Relaxed structures from a DFT study of an N vacancy near the interface of Si3N4 on the polar faces of GaN

They can include metastable forms and reference structures, such as a clean host or a free molecule. Learned potentials proposed many of the starting structures, and made any amorphous part.

A periodic cell (Ga75H21N145Si50, charge -1), relaxed in r2SCAN:
291
Lattice="11.4786 0 0 -0.4415 11.4701 0 -0.2932 -0.2245 23.9293" pbc="T T T"
H 7.225 10.335 0.003
N 10.181 1.243 0.436
N 9.171 4.371 0.71
N 1.703 0.444 0.848
N 6.996 1.965 0.807
N 3.864 2.737 0.819
N 0.776 3.588 0.831
N 6.139 4.99 0.758
N -0.047 6.56 0.779
N 2.155 8.852 0.849
N 10.532 9.623 0.837
N 4.354 11.093 0.76
N 3.048 5.798 0.869
N 8.299 7.355 0.95
N 5.263 8.087 0.877
N 7.433 10.41 0.993
Ga 0.423 1.698 1.339
Ga 8.739 2.483 1.251
Ga 9.239 10.984 1.317
Ga 3.402 0.911 1.414
Ga 5.703 3.179 1.405
Ga 4.753 6.269 1.404
Ga 1.766 7.026 1.419
Ga 0.836 10.198 1.378
Ga 6.552 0.275 1.46
Ga 2.592 4.091 1.459
Ga 10.924 4.808 1.502
Ga 7.848 5.554 1.474
Ga 10.102 7.851 1.454
Ga 6.996 8.628 1.543
Ga 3.917 9.352 1.471
N 0.354 1.747 3.325
N 8.79 2.502 3.274
N 9.213 10.945 3.299
N 6.532 0.197 3.405
N 3.479 0.952 3.378
N 5.653 3.266 3.365
N 2.567 4.006 3.403
N 10.953 4.809 3.404
N 7.869 5.55 3.393
N 4.809 6.322 3.376
N 1.683 7.092 3.383
N 10.085 7.854 3.383
N 3.9 9.37 3.394
N 0.806 10.128 3.359
N 6.992 8.618 3.452
Ga 1.683 0.456 3.965
Ga 10.091 1.242 3.988
Ga 7.007 1.997 3.957
Ga 3.899 2.734 4.015
Ga 0.805 3.499 4.014
Ga 9.191 4.257 4.008
Ga 6.091 5.033 4.019
Ga 3.021 5.807 3.987
Ga -0.065 6.595 4.04
Ga 8.325 7.338 4.04
Ga 5.218 8.092 4.046
Ga 2.114 8.873 4.021
Ga 10.524 9.664 3.991
Ga 7.453 10.43 4.007
Ga 4.338 11.161 4.045
N 1.676 0.46 5.941
N 10.081 1.226 5.947
N 6.994 1.987 5.923
N 9.194 4.273 5.95
N 3.007 5.807 5.944
N 10.513 9.656 5.941
N 3.89 2.742 5.963
N 0.801 3.509 5.961
N 6.096 5.033 5.957
N -0.082 6.585 5.978
N 8.318 7.346 5.972
N 5.208 8.101 5.979
N 2.114 8.881 5.964
N 7.441 10.417 5.955
N 4.33 11.162 5.986
Ga 6.545 0.21 6.597
Ga 3.43 0.966 6.61
Ga 0.366 1.727 6.62
Ga 8.748 2.484 6.585
Ga 5.658 3.239 6.584
Ga 2.569 4.023 6.595
Ga 10.966 4.787 6.591
Ga 7.862 5.552 6.568
Ga 4.767 6.305 6.591
Ga 1.699 7.093 6.593
Ga 10.085 7.887 6.601
Ga 6.98 8.634 6.579
Ga 3.876 9.378 6.606
Ga 0.793 10.158 6.617
Ga 9.2 10.918 6.613
N 8.739 2.488 8.526
N 5.647 3.228 8.528
N 2.565 4.02 8.543
N 10.972 4.794 8.536
N 7.853 5.561 8.499
N 4.762 6.293 8.53
N 1.698 7.099 8.53
N 10.083 7.914 8.544
N 6.966 8.637 8.516
N 3.864 9.364 8.539
N 6.529 0.198 8.553
N 3.421 0.965 8.557
N 0.364 1.727 8.58
N 0.786 10.15 8.577
N 9.191 10.917 8.562
Ga 9.184 4.285 9.107
Ga 6.091 5.011 9.135
Ga -0.077 6.612 9.122
Ga 8.306 7.36 9.097
Ga 5.2 8.088 9.13
Ga 10.065 1.226 9.209
Ga 6.978 1.979 9.191
Ga 3.876 2.742 9.208
Ga 0.82 3.51 9.219
Ga 2.988 5.802 9.188
Ga 2.104 8.876 9.223
Ga 7.428 10.408 9.2
Ga 4.299 11.148 9.171
Ga 1.68 0.441 9.273
Ga 10.515 9.695 9.293
N 9.176 4.316 11.026
N -0.085 6.647 11.038
N 8.302 7.372 11.006
N 10.042 1.248 11.133
N 6.089 4.971 11.076
N 2.97 5.801 11.128
N 5.193 8.049 11.059
N 4.258 11.105 11.095
N 1.672 0.422 11.228
N 6.984 1.966 11.155
N 3.868 2.741 11.15
N 0.814 3.532 11.197
N 2.102 8.863 11.177
N 7.417 10.399 11.152
N 10.503 9.75 11.304
Ga 10.947 4.862 11.584
Ga 7.83 5.595 11.619
Ga 6.462 0.156 11.72
Ga 8.762 2.551 11.729
Ga 4.761 6.248 11.686
Ga 10.049 7.911 11.694
Ga 6.952 8.599 11.658
Ga 3.893 9.306 11.738
Ga 0.332 1.72 11.836
Ga 5.634 3.196 11.765
Ga 1.66 7.073 11.791
Ga 3.438 0.948 11.864
Ga 2.582 4.038 11.903
Ga 0.85 10.121 12.028
Ga 9.102 11.028 11.977
H 3.567 1.028 13.422
H 0.223 1.577 13.365
N 6.109 -0.02 13.541
N 10.783 5.202 13.505
N 8.023 5.703 13.518
N 6.903 8.24 13.531
N 8.986 2.967 13.611
N 4.946 6.092 13.582
N 9.917 7.784 13.595
N 1.382 7.182 13.705
N 3.974 8.738 13.725
N 9.047 0.053 13.844
N 5.577 3.104 13.833
N 2.941 4.211 13.771
H 6.55 3.367 14.032
H -0.031 4.531 13.956
Si 9.171 4.6 13.986
Si 8.294 7.343 14.022
N 1.319 9.86 13.993
H 4.238 9.663 14.109
Si -0.23 6.836 14.162
Si 5.402 7.613 14.161
Si 4.541 4.604 14.32
Si 2.279 8.452 14.484
Si 7.056 11.16 14.533
Si 5.681 1.292 14.618
H 0.407 2.619 14.552
Si 8.911 1.626 14.679
N 0.487 3.486 15.097
Si 2.171 3.819 15.24
N 7.321 1.355 15.27
Si 0.791 10.715 15.347
H 9.859 10.199 15.446
N 1.177 0.952 15.488
N 3.262 2.579 15.834
N 9.236 4.689 15.785
N 8.321 7.501 15.762
N 6.727 10.113 15.841
N 4.757 0.492 15.886
N -0.382 6.602 15.876
N 5.605 7.636 15.865
N 10.011 1.914 16.046
N 4.723 4.71 16.046
H 8.362 4.279 16.13
N 10.587 10.543 16.065
Si 10.642 3.504 16.198
N 2.696 8.211 16.179
N 2.046 5.245 16.314
Si 2.827 0.976 16.358
Si 9.503 6.507 16.449
Si 7.033 8.495 16.385
Si -0.213 0.791 16.514
N 1.935 10.72 16.608
Si 5.383 10.882 16.803
Si 4.463 3.195 16.918
Si 4.295 7.984 16.852
H 6.421 2.043 17.016
Si 0.625 5.779 17.051
Si 3.517 5.338 17.163
Si 2.658 9.548 17.478
N 4.407 9.599 17.461
N -0.348 4.29 17.601
N 5.725 2.376 17.689
H 6.942 6.082 17.925
N 2.564 1.423 17.998
N 6.866 0.121 18.078
N 9.494 6.601 18.127
N 3.987 6.731 18.062
N 7.16 8.757 18.079
Si 10.527 10.124 18.093
N 0.025 0.44 18.185
N 3.539 3.977 18.165
N 0.766 6.884 18.376
H 2.075 0.685 18.489
Si 7.445 10.394 18.732
H 8.801 2.319 18.895
Si 8.067 6.066 18.885
Si 2.668 2.789 18.975
N 9.034 10.854 19.005
Si 5.971 1.266 19.07
Si 10.226 4.005 19.115
N 2.213 9.135 19.121
N 9.756 2.355 19.234
Si 10.783 6.737 19.276
N 8.477 4.503 19.392
Si 2.026 7.412 19.435
Si 10.394 0.789 19.455
Si 6.631 8.188 19.664
Si 4.407 6.258 19.786
N 5.066 -0.019 19.938
N 1.308 3.101 20.028
N -0.373 5.183 20.009
N 5.543 4.906 20.129
N 2.694 5.833 20.118
N 3.814 2.327 20.156
N 5.037 7.916 20.213
N 6.464 2.471 20.305
N 7.705 7.008 20.258
N 6.793 9.813 20.255
Si 7.192 4.026 20.416
N 10.318 7.796 20.52
N 2.192 0.255 20.567
Si 1.217 4.791 20.638
Si 4.959 3.365 20.718
Si 3.814 0.736 20.779
Si 4.961 9.835 20.78
Si 1.884 9.922 20.81
Si 1.195 1.576 21.072
N 1.602 7.848 21.09
N 11.048 0.909 21.168
Si 8.867 7.455 21.466
H 2.186 7.321 21.728
Si 0.027 8.209 21.683
N 3.407 9.9 21.692
N 0.43 9.834 21.807
H -0.193 10.632 21.823
Si 7.438 10.159 21.864
N 8.477 0.363 22.029
H 7.63 0.913 22.195
N 7.381 4.24 22.172
N 8.41 8.843 22.311
N 4.564 3.667 22.379
N 0.766 5.013 22.372
N 5.737 10.241 22.385
N 4.149 0.964 22.467
Si 9.888 1.301 22.487
N 1.721 2.378 22.54
N 10.178 3.081 22.515
N 9.459 6.007 22.466
H 5.58 6.129 22.55
Si 8.96 4.371 22.863
Si 5.83 4.721 22.933
Si -0.352 6.294 22.937
Si 4.221 10.876 22.941
Si 3.476 2.431 23.017
Si 0.432 3.454 23.026
H 10.133 9.357 23.749
H 5.012 7.908 23.786
H 1.903 8.685 23.76
H 8.005 7.236 23.863

A periodic cell (Ga75H21N145Si50, charge +1), relaxed in HSE06:
291
Lattice="11.4786 0 0 -0.4415 11.4701 0 -0.2932 -0.2245 23.9293" pbc="T T T"
N 10.178 1.261 0.427
N 0.05 6.639 0.543
N 9.197 4.438 0.675
N 1.705 0.439 0.839
N 7.017 1.973 0.794
N 3.862 2.729 0.83
N 0.78 3.581 0.838
N 6.153 4.992 0.753
N 2.184 8.869 0.845
N 10.562 9.648 0.798
N 4.34 11.104 0.785
N 3.071 5.785 0.871
N 8.327 7.369 0.904
N 5.277 8.086 0.89
N 7.447 10.406 0.968
Ga 8.753 2.519 1.262
Ga 9.254 10.99 1.313
Ga 0.428 1.691 1.361
Ga 5.712 3.181 1.408
Ga 10.968 4.883 1.425
Ga 4.765 6.267 1.421
Ga 1.805 7.04 1.38
Ga 10.162 7.852 1.363
Ga 0.866 10.195 1.413
Ga 6.562 0.283 1.463
Ga 3.392 0.916 1.452
Ga 2.605 4.095 1.473
Ga 7.856 5.569 1.476
Ga 7.011 8.626 1.546
Ga 3.934 9.35 1.499
N 0.367 1.746 3.332
N 8.809 2.515 3.266
N 10.977 4.838 3.339
N 10.115 7.851 3.311
N 9.23 10.946 3.286
N 6.551 0.2 3.401
N 3.487 0.953 3.399
N 5.668 3.264 3.363
N 2.582 4.006 3.408
N 7.885 5.556 3.384
N 4.827 6.32 3.384
N 1.701 7.095 3.356
N 7.017 8.617 3.444
N 3.923 9.37 3.413
N 0.828 10.131 3.373
Ga 1.695 0.459 3.995
Ga 10.103 1.243 3.993
Ga 7.024 2.002 3.967
Ga 3.913 2.738 4.031
Ga 0.814 3.513 4.002
Ga 9.222 4.274 3.991
Ga 6.11 5.032 4.027
Ga 3.034 5.81 3.99
Ga -0.042 6.605 4.025
Ga 8.36 7.341 4.025
Ga 2.134 8.866 4.03
Ga 10.54 9.655 3.981
Ga 7.469 10.429 4.011
Ga 5.242 8.087 4.058
Ga 4.356 11.163 4.059
N 7.012 1.986 5.931
N 9.218 4.273 5.935
N 3.025 5.804 5.949
N 10.53 9.647 5.935
N 1.692 0.458 5.961
N 10.096 1.222 5.952
N 3.907 2.741 5.977
N 0.812 3.509 5.953
N 6.118 5.03 5.963
N -0.064 6.582 5.965
N 8.345 7.343 5.959
N 5.232 8.095 5.988
N 2.134 8.874 5.973
N 7.458 10.411 5.957
N 4.348 11.159 5.997
Ga 6.563 0.207 6.603
Ga 3.45 0.964 6.625
Ga 0.382 1.73 6.627
Ga 8.767 2.489 6.591
Ga 5.677 3.241 6.597
Ga 2.58 4.021 6.601
Ga 10.982 4.786 6.596
Ga 7.886 5.55 6.57
Ga 4.787 6.298 6.602
Ga 1.715 7.084 6.599
Ga 10.104 7.877 6.607
Ga 7.006 8.624 6.584
Ga 3.898 9.37 6.615
Ga 0.811 10.15 6.622
Ga 9.218 10.91 6.615
N 8.756 2.487 8.54
N 5.665 3.229 8.546
N 10.987 4.782 8.545
N 7.876 5.556 8.504
N 4.785 6.282 8.546
N 1.712 7.082 8.539
N 6.99 8.621 8.524
N 6.544 0.188 8.562
N 3.442 0.959 8.578
N 0.385 1.719 8.597
N 2.574 4.011 8.557
N 10.102 7.898 8.554
N 3.887 9.351 8.552
N 0.81 10.142 8.59
N 9.208 10.903 8.573
Ga 9.2 4.289 9.132
Ga -0.06 6.592 9.139
Ga 8.326 7.346 9.123
Ga 5.226 8.075 9.142
Ga 10.083 1.22 9.201
Ga 6.99 1.971 9.194
Ga 3.893 2.742 9.216
Ga 0.83 3.505 9.241
Ga 6.122 5.01 9.159
Ga 3.01 5.792 9.198
Ga 2.126 8.855 9.223
Ga 7.437 10.391 9.193
Ga 4.315 11.134 9.179
Ga 1.703 0.433 9.284
Ga 10.54 9.673 9.286
N 8.325 7.361 11.039
N 10.057 1.228 11.142
N 9.188 4.318 11.057
N 6.129 4.971 11.111
N 2.996 5.788 11.143
N -0.074 6.619 11.058
N 5.226 8.034 11.078
N 4.269 11.08 11.116
N 6.985 1.948 11.163
N 3.887 2.743 11.172
N 0.82 3.512 11.236
N 2.128 8.825 11.183
N 7.414 10.381 11.164
N 1.709 0.41 11.265
N 10.538 9.73 11.319
Ga 10.951 4.848 11.646
Ga 6.463 0.145 11.724
Ga 8.766 2.544 11.712
Ga 7.861 5.6 11.713
Ga 4.786 6.237 11.708
Ga 10.073 7.884 11.721
Ga 6.977 8.572 11.701
Ga 3.914 9.269 11.747
Ga 5.657 3.203 11.774
Ga 1.665 7.038 11.805
Ga 3.48 0.95 11.86
Ga 0.347 1.696 11.852
Ga 2.594 4.038 11.917
Ga 9.112 10.988 11.867
Ga 0.907 10.092 12.018
H 0.228 1.486 13.398
H 3.74 1.108 13.454
N 6.071 -0.007 13.558
N 8.946 2.917 13.569
N 10.784 5.165 13.581
N 8.066 5.734 13.632
N 4.99 6.08 13.609
N 9.964 7.782 13.617
N 6.945 8.248 13.589
N 1.384 7.1 13.723
N 4.019 8.663 13.748
N 2.937 4.245 13.799
N 5.555 3.111 13.875
N 8.987 -0.015 13.95
H -0.029 4.5 14.001
N 1.499 9.779 13.991
H 6.523 3.357 14.104
Si 9.146 4.54 14.082
Si 8.363 7.38 14.124
H 4.226 9.596 14.131
Si -0.237 6.807 14.224
Si 5.455 7.592 14.197
Si 4.536 4.623 14.352
H 0.451 2.586 14.493
Si 2.343 8.318 14.479
H 9.28 10.94 14.497
Si 5.562 1.318 14.582
Si 6.923 11.174 14.628
Si 8.822 1.69 14.74
N 0.547 3.354 15.16
N 7.226 1.362 15.297
Si 2.159 3.884 15.263
Si 0.779 10.477 15.312
N 1.452 0.67 15.62
N 10.538 10.559 15.655
N 9.212 4.296 15.751
N 8.412 7.829 15.827
N 4.619 0.443 15.922
N 3.315 2.693 15.857
N 5.642 7.651 15.919
N 6.542 10.163 15.934
N 10.089 1.795 15.961
N -0.402 6.776 15.971
N 4.683 4.79 16.086
Si 10.624 3.425 16.181
N 2.764 8.044 16.175
Si 2.963 1.134 16.306
H 9.074 5.103 16.34
Si -0.185 0.659 16.35
N 1.946 5.245 16.383
Si 7 8.578 16.423
Si 9.819 7.666 16.788
Si 4.317 7.95 16.902
N 1.051 9.801 16.936
Si 5.229 10.853 16.929
H 6.379 2.019 17.037
Si 4.498 3.301 16.972
Si 0.499 5.777 17.117
Si 3.437 5.379 17.191
Si 10.824 9.879 17.271
N 11.069 4.26 17.597
Si 2.397 9.136 17.637
N 4.161 9.588 17.559
N 5.664 2.322 17.706
H 6.839 6.125 17.884
N 11.161 0.072 18.018
N 2.53 1.337 17.958
N 9.436 6.614 18.095
N 4.032 6.7 18.094
N 7.105 8.778 18.147
N 6.871 0.107 18.181
N 3.484 3.99 18.198
H 2.001 0.591 18.385
H 8.955 2.164 18.447
N 0.659 6.869 18.508
Si 7.995 6.064 18.792
Si 2.655 2.73 18.945
Si 7.4 10.358 18.886
Si 5.934 1.28 19.138
N 9.741 2.235 19.093
Si 10.123 3.944 19.054
N 8.408 4.491 19.326
Si 10.651 6.655 19.312
Si 10.369 0.671 19.449
N 2.002 8.919 19.45
Si 6.512 8.146 19.704
N 8.977 10.678 19.677
Si 4.277 6.281 19.799
N 4.99 -0.051 19.962
N 1.283 3.053 19.971
N 10.984 5.099 20.032
Si 1.612 7.293 19.972
N 3.797 2.314 20.139
N 5.446 4.93 20.155
N 6.411 2.512 20.327
N 2.568 5.869 20.252
N 7.565 6.929 20.273
N 4.91 7.932 20.257
N 10.051 7.91 20.285
N 6.632 9.771 20.31
Si 7.135 4.074 20.402
N 2.126 0.315 20.534
Si 1.146 4.691 20.608
Si 4.909 3.384 20.734
Si 9.859 9.528 20.737
Si 3.774 0.748 20.795
Si 4.794 9.762 20.798
Si 1.702 10.076 20.764
Si 1.134 1.63 21.065
N 10.983 0.989 21.151
N -0.006 9.924 21.329
Si 8.831 7.362 21.372
N 0.774 7.343 21.599
H 0.334 8.26 21.681
N 3.196 9.898 21.733
Si 7.279 10.294 21.836
H -0.1 10.767 21.887
N 8.616 9.078 21.967
N 8.34 0.435 22.14
N 7.391 4.331 22.147
N 0.789 4.836 22.314
N 9.574 6.081 22.35
N 4.547 3.649 22.398
N 5.602 10.178 22.399
N 4.1 0.953 22.469
Si 9.821 1.342 22.51
N 1.697 2.32 22.541
N 10.145 3.093 22.52
H 7.563 0.952 22.57
H 5.521 6.133 22.555
Si -0.113 6.247 22.666
Si 8.981 4.426 22.837
Si 5.81 4.732 22.933
Si 3.455 2.424 23.04
Si 4.105 10.861 22.977
Si 0.41 3.374 23.052
H 10.264 9.42 23.709
H 8.006 7.143 23.82
H 4.997 7.9 23.802
H 1.947 8.645 23.755
H 6.921 10.116 23.916

A periodic cell (Ga75H21N145Si50, charge +1), relaxed in HSE06:
291
Lattice="11.4786 0 0 -0.4415 11.4701 0 -0.2932 -0.2245 23.9293" pbc="T T T"
H 7.237 10.336 0.012
N 10.177 1.266 0.453
N 0.048 6.651 0.529
N 9.202 4.449 0.674
N 1.706 0.455 0.844
N 7.013 1.99 0.81
N 3.863 2.738 0.839
N 0.782 3.59 0.833
N 6.149 5.005 0.767
N 2.184 8.881 0.837
N 10.556 9.661 0.787
N 4.342 11.111 0.787
N 3.071 5.797 0.873
N 8.321 7.384 0.912
N 5.279 8.099 0.896
N 7.436 10.426 0.997
Ga 8.751 2.534 1.26
Ga 10.151 7.866 1.347
Ga 9.247 10.991 1.32
Ga 0.428 1.703 1.366
Ga 5.712 3.195 1.417
Ga 10.969 4.898 1.416
Ga 4.764 6.284 1.421
Ga 1.798 7.051 1.366
Ga 0.856 10.206 1.392
Ga 6.56 0.298 1.466
Ga 3.394 0.922 1.452
Ga 2.602 4.105 1.469
Ga 7.861 5.591 1.462
Ga 3.933 9.359 1.496
Ga 7.014 8.639 1.555
N 0.363 1.757 3.335
N 8.806 2.525 3.27
N 10.975 4.848 3.335
N 1.696 7.105 3.349
N 10.112 7.862 3.308
N 9.226 10.954 3.295
N 6.544 0.212 3.409
N 3.483 0.961 3.401
N 5.663 3.276 3.372
N 2.577 4.016 3.407
N 7.883 5.567 3.379
N 4.821 6.332 3.387
N 3.916 9.38 3.412
N 0.821 10.14 3.362
N 7.011 8.629 3.457
Ga 1.69 0.465 3.987
Ga 10.098 1.252 3.989
Ga 7.021 2.012 3.962
Ga 3.907 2.746 4.026
Ga 0.809 3.524 3.997
Ga 9.218 4.285 3.983
Ga 6.108 5.045 4.02
Ga 3.027 5.822 3.979
Ga -0.047 6.617 4.015
Ga 8.357 7.352 4.018
Ga 2.127 8.877 4.02
Ga 10.536 9.663 3.974
Ga 7.464 10.441 4.011
Ga 5.236 8.1 4.056
Ga 4.351 11.172 4.057
N 7.006 1.992 5.93
N 9.212 4.28 5.934
N 3.015 5.814 5.943
N 10.523 9.656 5.933
N 1.684 0.463 5.959
N 10.09 1.228 5.95
N 3.899 2.747 5.974
N 0.805 3.516 5.952
N 6.111 5.038 5.961
N -0.071 6.591 5.962
N 8.338 7.352 5.959
N 5.222 8.105 5.989
N 2.124 8.884 5.968
N 7.452 10.421 5.96
N 4.341 11.166 5.999
Ga 6.557 0.213 6.599
Ga 3.441 0.969 6.618
Ga 0.373 1.735 6.619
Ga 8.761 2.492 6.582
Ga 5.67 3.244 6.584
Ga 2.575 4.029 6.588
Ga 10.976 4.795 6.584
Ga 7.88 5.558 6.558
Ga 4.777 6.308 6.587
Ga 1.708 7.095 6.589
Ga 10.098 7.888 6.597
Ga 6.997 8.635 6.576
Ga 3.887 9.379 6.609
Ga 0.801 10.157 6.618
Ga 9.212 10.918 6.611
N 8.748 2.482 8.536
N 5.655 3.224 8.536
N 2.57 4.017 8.546
N 10.98 4.79 8.541
N 7.867 5.558 8.499
N 4.771 6.289 8.533
N 1.705 7.093 8.536
N 10.094 7.909 8.549
N 6.978 8.631 8.521
N 6.537 0.191 8.562
N 3.43 0.961 8.574
N 0.372 1.722 8.594
N 3.871 9.358 8.551
N 0.794 10.147 8.593
N 9.201 10.911 8.572
Ga 9.191 4.28 9.104
Ga 6.101 5.009 9.126
Ga -0.068 6.606 9.121
Ga 8.317 7.356 9.097
Ga 5.212 8.082 9.127
Ga 10.073 1.218 9.214
Ga 6.983 1.971 9.188
Ga 3.883 2.743 9.203
Ga 0.828 3.506 9.216
Ga 2.999 5.798 9.184
Ga 2.112 8.867 9.221
Ga 7.435 10.401 9.198
Ga 4.308 11.141 9.173
Ga 1.69 0.438 9.275
Ga 10.522 9.687 9.293
N 9.18 4.3 11.036
N -0.08 6.63 11.048
N 8.314 7.365 11.016
N 6.099 4.961 11.076
N 2.983 5.794 11.134
N 5.204 8.036 11.068
N 4.261 11.086 11.11
N 10.05 1.227 11.159
N 6.978 1.946 11.166
N 3.872 2.738 11.161
N 0.821 3.516 11.213
N 2.107 8.842 11.197
N 7.417 10.388 11.164
N 1.689 0.412 11.261
N 10.513 9.737 11.335
Ga 10.95 4.845 11.572
Ga 7.836 5.588 11.61
Ga 6.461 0.137 11.73
Ga 8.755 2.531 11.714
Ga 4.775 6.236 11.688
Ga 10.06 7.89 11.702
Ga 6.959 8.586 11.661
Ga 3.901 9.282 11.738
Ga 0.338 1.707 11.841
Ga 5.641 3.192 11.754
Ga 1.663 7.048 11.793
Ga 3.463 0.946 11.855
Ga 2.591 4.039 11.899
Ga 0.865 10.104 12.004
Ga 9.092 11.005 11.986
H 3.668 1.064 13.442
H 0.242 1.554 13.398
N 10.782 5.152 13.519
N 8.032 5.696 13.516
N 6.916 8.245 13.549
N 6.064 -0.061 13.562
N 8.94 2.928 13.611
N 4.983 6.069 13.593
N 9.936 7.747 13.612
N 1.385 7.108 13.724
N 2.941 4.24 13.787
N 3.983 8.671 13.753
N 8.992 0.003 13.89
N 5.556 3.078 13.859
H -0.027 4.492 13.934
Si 9.155 4.562 13.957
Si 8.303 7.334 14.02
H 6.532 3.318 14.059
H 4.219 9.603 14.128
N 1.406 9.768 14.093
Si -0.229 6.785 14.18
Si 5.427 7.591 14.174
Si 4.55 4.6 14.334
H 0.419 2.64 14.473
Si 2.322 8.328 14.513
Si 5.614 1.268 14.589
Si 6.99 11.124 14.573
Si 8.85 1.587 14.669
N 0.532 3.407 15.147
N 7.252 1.323 15.296
Si 2.176 3.888 15.255
Si 0.793 10.494 15.441
N 1.385 0.707 15.65
H 9.731 10.242 15.564
N 3.303 2.675 15.841
N 9.223 4.637 15.753
N 8.324 7.503 15.764
N 4.641 0.416 15.912
N -0.401 6.559 15.908
N 5.627 7.629 15.887
N 6.641 10.099 15.905
N 10.051 1.876 15.975
H 8.356 4.222 16.104
N 4.723 4.748 16.07
N 10.555 10.537 16.078
Si 10.635 3.488 16.173
N 2.75 8.066 16.21
Si 2.98 1.116 16.302
N 2.009 5.236 16.393
Si 9.457 6.427 16.41
Si 7.036 8.479 16.416
Si -0.176 0.822 16.485
Si 4.338 7.926 16.894
Si 5.308 10.819 16.902
H 6.405 1.978 17.023
Si 4.513 3.259 16.956
Si 0.575 5.758 17.128
N 1.226 9.992 17.068
Si 3.506 5.351 17.2
N 11.076 4.234 17.612
N 4.25 9.558 17.553
N 5.699 2.309 17.688
Si 2.517 9.157 17.684
Si -0.304 10.202 17.807
H 6.809 6.057 17.904
N 2.646 1.327 17.962
N 9.378 6.465 18.07
N 4.079 6.682 18.088
N 7.141 8.744 18.129
N 6.876 0.088 18.154
N -0.074 0.459 18.179
N 3.526 3.966 18.19
H 2.219 0.566 18.465
N 0.642 6.87 18.483
Si 7.934 6.023 18.858
Si 7.423 10.348 18.855
Si 2.687 2.724 18.951
Si 5.94 1.262 19.126
Si 10.094 3.951 19.08
H 8.637 2.27 19.223
N 9.647 2.287 19.191
Si 10.615 6.619 19.255
N 8.378 4.463 19.369
N 2.087 8.889 19.43
Si 10.361 0.783 19.532
N 9.024 10.724 19.52
Si 6.537 8.146 19.711
Si 4.294 6.296 19.814
Si 10.301 9.487 19.834
N 5.012 -0.049 19.957
N 1.299 3.047 19.96
N 10.991 5.097 20.014
Si 1.606 7.286 19.958
N 3.813 2.318 20.153
N 5.447 4.927 20.167
N 2.568 5.872 20.233
N 9.96 7.884 20.185
N 6.42 2.499 20.327
N 7.558 6.913 20.278
N 4.927 7.942 20.253
N 6.686 9.769 20.3
N 2.179 0.329 20.531
Si 7.121 4.07 20.453
Si 1.146 4.685 20.603
Si 1.777 10.084 20.728
Si 3.816 0.757 20.816
Si 4.914 3.384 20.751
Si 4.84 9.771 20.812
N 0.045 9.907 21.014
Si 1.169 1.625 21.073
N 11.023 0.97 21.201
Si 8.791 7.453 21.428
H -0.26 10.746 21.51
N 0.725 7.36 21.551
H 0.248 8.265 21.58
N 3.221 9.904 21.725
Si 7.336 10.15 21.893
N 8.402 0.348 22.125
N 7.385 4.327 22.174
N 0.788 4.844 22.303
N 9.584 6.079 22.319
N 8.339 8.839 22.266
N 4.553 3.655 22.409
N 5.609 10.187 22.394
H 7.588 0.876 22.452
N 4.127 0.962 22.484
Si 9.829 1.309 22.55
N 1.717 2.335 22.542
N 10.145 3.079 22.523
H 5.515 6.138 22.561
Si -0.138 6.251 22.642
Si 8.994 4.444 22.833
Si 0.409 3.377 23.045
Si 5.809 4.744 22.952
Si 4.131 10.862 22.979
Si 3.465 2.429 23.051
H 1.951 8.658 23.748
H 10.19 9.419 23.697
H 7.983 7.286 23.831
H 5.017 7.918 23.808
